Relaxed crystal structures

Ca3AlGe2 (Pnma), relaxed in r2SCAN:
{"group": "Pnma", "cell": {"a": 11.791, "b": 4.305, "c": 12.28}, "sites": [["Ca", "4c", 0.0676, 0.25, 0.1124], ["Ca", "4c", 0.1917, 0.25, 0.8056], ["Ca", "4c", 0.3699, 0.25, 0.0576], ["Al", "4c", 0.1374, 0.25, 0.36], ["Ge", "4c", 0.3078, 0.25, 0.4847], ["Ge", "4c", 0.4699, 0.25, 0.8187]]}

LiCa2AlSi2 (Pmc21), relaxed in r2SCAN:
{"group": "Pmc2_1", "cell": {"a": 4.288, "b": 8.016, "c": 7.274}, "sites": [["Ca", "2a", 0, 0.4368, 0.019], ["Ca", "2b", 0.5, 0.0633, 0.9961], ["Al", "2a", 0, 0.8243, 0.1493], ["Li", "2b", 0.5, 0.6929, 0.8603], ["Si", "2a", 0, 0.1303, 0.289], ["Si", "2b", 0.5, 0.3468, 0.7292]]}

Ca3Sc3AlSi2 (Fmmm), relaxed in r2SCAN:
{"group": "Fmmm", "cell": {"a": 6.327, "b": 19.074, "c": 15.307}, "sites": [["Ca", "8i", 0, 0, 0.3268], ["Ca", "16m", 0, 0.3295, 0.3244], ["Sc", "16o", 0.262, 0.0903, 0], ["Sc", "8e", 0.25, 0.25, 0], ["Al", "8i", 0, 0, 0.1051], ["Si", "16m", 0, 0.3315, 0.1221]]}

CaRhAl (Pnma), relaxed in r2SCAN:
{"group": "Pnma", "cell": {"a": 7.126, "b": 4.178, "c": 7.793}, "sites": [["Ca", "4c", 0.0213, 0.25, 0.6756], ["Al", "4c", 0.1426, 0.25, 0.0633], ["Rh", "4c", 0.2923, 0.25, 0.3813]]}

CaRuAl2 (Cmcm), relaxed in r2SCAN:
{"group": "Cmcm", "cell": {"a": 4.081, "b": 10.85, "c": 7.218}, "sites": [["Ca", "4c", 0, 0.4457, 0.25], ["Ru", "4c", 0, 0.7205, 0.25], ["Al", "8f", 0, 0.1696, 0.0605]]}

Ca5AlSiSb (Ima2), relaxed in r2SCAN:
{"group": "Ima2", "cell": {"a": 14.797, "b": 7.949, "c": 7.942}, "sites": [["Ca", "4b", 0.25, 0.0096, 0], ["Ca", "8c", 0.3898, 0.6711, 0.1782], ["Ca", "8c", 0.3903, 0.3254, 0.8318], ["Al", "4b", 0.25, 0.8869, 0.3944], ["Si", "4b", 0.25, 0.1185, 0.6224], ["Sb", "4a", 0, 0, 0.0006]]}

Ca2CuAl2Si3 (P3m1), relaxed in PBEsol:
{"group": "P3m1", "cell": {"a": 4.078, "c": 11.229}, "sites": [["Ca", "1a", 0, 0, 0.181], ["Ca", "1a", 0, 0, 0.8212], ["Cu", "1b", "1/3", "2/3", 0.0013], ["Si", "1c", "2/3", "1/3", 0.002], ["Si", "1b", "1/3", "2/3", 0.3495], ["Al", "1b", "1/3", "2/3", 0.5808], ["Al", "1c", "2/3", "1/3", 0.4193], ["Si", "1c", "2/3", "1/3", 0.6507]]}

Ca4AlSi3 (Imm2), relaxed in r2SCAN:
{"group": "Imm2", "cell": {"a": 4.563, "b": 8.013, "c": 10.886}, "sites": [["Ca", "2a", 0, 0, 0.136], ["Ca", "2b", 0, 0.5, 0.1401], ["Ca", "4d", 0, 0.2443, 0.8613], ["Al", "2a", 0, 0, 0.4315], ["Si", "2b", 0, 0.5, 0.4371], ["Si", "4d", 0, 0.2516, 0.5698]]}

Ca4AlSi3 (Imm2), relaxed in PBEsol:
{"group": "Imm2", "cell": {"a": 4.483, "b": 7.945, "c": 10.845}, "sites": [["Ca", "2a", 0, 0, 0.136], ["Ca", "2b", 0, 0.5, 0.1411], ["Ca", "4d", 0, 0.2433, 0.8593], ["Al", "2a", 0, 0, 0.4302], ["Si", "2b", 0, 0.5, 0.436], ["Si", "4d", 0, 0.2517, 0.5698]]}

CaYAlSi (Amm2), relaxed in PBEsol:
{"group": "Amm2", "cell": {"a": 3.992, "b": 4.329, "c": 10.973}, "sites": [["Y", "2a", 0, 0, 0.138], ["Al", "2a", 0, 0, 0.4317], ["Ca", "2b", 0.5, 0, 0.8538], ["Si", "2b", 0.5, 0, 0.575]]}

CaLaAlSi (Amm2), relaxed in PBEsol:
{"group": "Amm2", "cell": {"a": 4.076, "b": 4.5, "c": 11.279}, "sites": [["La", "2a", 0, 0, 0.141], ["Al", "2a", 0, 0, 0.4337], ["Ca", "2b", 0.5, 0, 0.8587], ["Si", "2b", 0.5, 0, 0.5706]]}

Ca2La2AlSi3 (Imm2), relaxed in PBEsol:
{"group": "Imm2", "cell": {"a": 4.49, "b": 8.029, "c": 11.013}, "sites": [["Ca", "2a", 0, 0, 0.136], ["Ca", "2b", 0, 0.5, 0.1386], ["La", "4d", 0, 0.24, 0.8558], ["Al", "2a", 0, 0, 0.431], ["Si", "2b", 0, 0.5, 0.4352], ["Si", "4d", 0, 0.2528, 0.5673]]}

CaLaAlSi (Amm2), relaxed in r2SCAN:
{"group": "Amm2", "cell": {"a": 4.12, "b": 4.603, "c": 11.346}, "sites": [["La", "2a", 0, 0, 0.141], ["Al", "2a", 0, 0, 0.4358], ["Ca", "2b", 0.5, 0, 0.8625], ["Si", "2b", 0.5, 0, 0.5715]]}
